Relaxed structures: Pa-3 FeS2(100) on P4/nmm SmSF(001)

1 cell of FeS2(100) on 2 of SmSF(001), with [001] along [110]; the film is strained by +1.5% and +1.5% in the plane and −0.3% along its normal. The learned potential PET-MAD placed the film on the substrate, for up to three pairs of terminations. DFT then relaxed up to 6 Å on each side of the interface, with the rest of the substrate held and the rest of the film rigid, and the same atoms of each slab alone.

The interface (12 F, 18 Fe, 48 S and 12 Sm atoms), relaxed in r2SCAN+rVV10:
90
Lattice="3.8662 3.8662 0 -3.8662 3.8662 0 0 0 56" pbc="T T F"
S -1.927 3.867 6.638
S 1.939 3.867 6.638
Sm 0.008 1.929 7.567
Sm 0.008 5.796 7.567
F -1.93 1.934 9.072
F -3.859 3.866 9.073
F 0.007 3.866 9.073
F -1.93 5.8 9.072
Sm -1.935 3.866 10.596
Sm 1.931 3.866 10.596
S 0 1.933 11.4
S 0 5.799 11.4
S -1.933 3.866 13.419
S 1.933 3.866 13.419
Sm 0 1.933 14.277
Sm 0 5.799 14.277
F 0 0 15.836
F -1.933 1.933 15.836
F 1.933 1.933 15.836
F 0 3.866 15.836
Sm -1.933 3.866 17.396
Sm 1.933 3.866 17.396
S 0 1.933 18.254
S 0 5.799 18.254
S -1.933 3.866 20.273
S 1.933 3.866 20.273
Sm 0.006 1.928 21.129
Sm -0.005 5.805 21.13
F -1.934 1.938 22.702
F 1.931 1.933 22.67
F 0.005 3.865 22.702
F 0 7.73 22.67
Sm -1.905 3.859 24.227
Sm 1.926 3.894 24.227
S 0.113 1.849 25.178
S -0.083 5.912 25.178
S -1.355 3.584 27.005
S 1.653 4.444 27.005
Fe -0.359 1.639 27.561
Fe -0.294 5.439 27.561
S 1.643 2.641 28.122
S -3.158 3.574 28.122
S -1.181 1.639 29.614
S -0.294 4.618 29.614
Fe -2.234 3.573 30.226
Fe 1.641 3.565 30.227
S 0.597 1.637 30.843
S -0.295 6.396 30.844
S -1.341 3.57 32.296
S 1.64 4.457 32.298
Fe -0.295 1.638 32.91
Fe -0.294 5.505 32.909
S 1.636 2.686 33.524
S -3.112 3.574 33.523
S -1.179 1.64 34.983
S -0.295 4.619 34.983
Fe -2.226 3.572 35.597
Fe 1.639 3.57 35.599
S 0.592 1.636 36.211
S -0.292 6.389 36.21
S -1.341 3.57 37.67
S 1.64 4.457 37.672
Fe -0.295 1.638 38.284
Fe -0.294 5.505 38.284
S 1.636 2.686 38.898
S -3.112 3.574 38.898
S -1.179 1.64 40.358
S -0.295 4.619 40.358
Fe -2.226 3.572 40.971
Fe 1.639 3.57 40.973
S 0.592 1.636 41.585
S -0.292 6.389 41.584
S -1.341 3.57 43.044
S 1.64 4.457 43.046
Fe -0.295 1.638 43.659
Fe -0.294 5.505 43.658
S 1.636 2.686 44.273
S -3.112 3.574 44.272
S -1.197 1.637 45.716
S -0.298 4.603 45.717
Fe -2.236 3.573 46.327
Fe 1.637 3.564 46.326
S 0.597 1.643 46.923
S -0.292 6.398 46.925
S -1.299 3.592 48.471
S 1.662 4.499 48.475
Fe -0.204 1.648 48.881
Fe -0.284 5.594 48.882
S 1.649 2.643 49.58
S -3.156 3.583 49.58

The strained slab of Pa-3 FeS2(100) alone (18 Fe and 36 S atoms), relaxed in r2SCAN+rVV10:
54
Lattice="3.8662 3.8662 0 -3.8662 3.8662 0 0 0 35.84" pbc="T T F"
S -1.252 3.597 6.587
S 1.669 4.541 6.587
Fe -0.356 1.65 7.279
Fe -0.277 5.438 7.279
S 1.647 2.677 7.717
S -3.116 3.574 7.717
S -1.166 1.653 9.255
S -0.274 4.627 9.254
Fe -2.207 3.586 9.859
Fe 1.659 3.587 9.86
S 0.62 1.651 10.482
S -0.276 6.414 10.482
S -1.322 3.585 11.933
S 1.659 4.471 11.935
Fe -0.276 1.653 12.547
Fe -0.275 5.52 12.546
S 1.655 2.7 13.161
S -3.093 3.588 13.161
S -1.16 1.655 14.621
S -0.276 4.634 14.621
Fe -2.207 3.587 15.234
Fe 1.658 3.584 15.236
S 0.611 1.65 15.848
S -0.273 6.404 15.847
S -1.322 3.585 17.307
S 1.659 4.471 17.309
Fe -0.276 1.653 17.922
Fe -0.275 5.52 17.921
S 1.655 2.7 18.536
S -3.093 3.588 18.535
S -1.16 1.655 19.995
S -0.276 4.634 19.995
Fe -2.207 3.587 20.608
Fe 1.658 3.584 20.61
S 0.611 1.65 21.223
S -0.273 6.404 21.221
S -1.322 3.585 22.682
S 1.659 4.471 22.684
Fe -0.276 1.653 23.296
Fe -0.275 5.52 23.295
S 1.655 2.7 23.91
S -3.093 3.588 23.91
S -1.178 1.651 25.354
S -0.279 4.618 25.354
Fe -2.217 3.587 25.964
Fe 1.656 3.579 25.963
S 0.616 1.657 26.56
S -0.273 6.412 26.562
S -1.28 3.607 28.109
S 1.681 4.514 28.112
Fe -0.185 1.662 28.518
Fe -0.265 5.608 28.52
S 1.668 2.657 29.218
S -3.137 3.598 29.217
